Relaxed crystal structures

ZrMnPd6 (P4/mmm), relaxed in r2SCAN:
{"group": "P4/mmm", "cell": {"a": 3.957, "c": 7.911}, "sites": [["Zr", "1a", 0, 0, 0], ["Mn", "1b", 0, 0, 0.5], ["Pd", "1c", 0.5, 0.5, 0], ["Pd", "1d", 0.5, 0.5, 0.5], ["Pd", "4i", 0, 0.5, 0.2525]]}

ZrMnPd6 (Fm-3m), relaxed in r2SCAN:
{"group": "Fm-3m", "cell": {"a": 7.919}, "sites": [["Zr", "4a", 0, 0, 0], ["Mn", "4b", 0.5, 0.5, 0.5], ["Pd", "24d", 0, 0.25, 0.25]]}
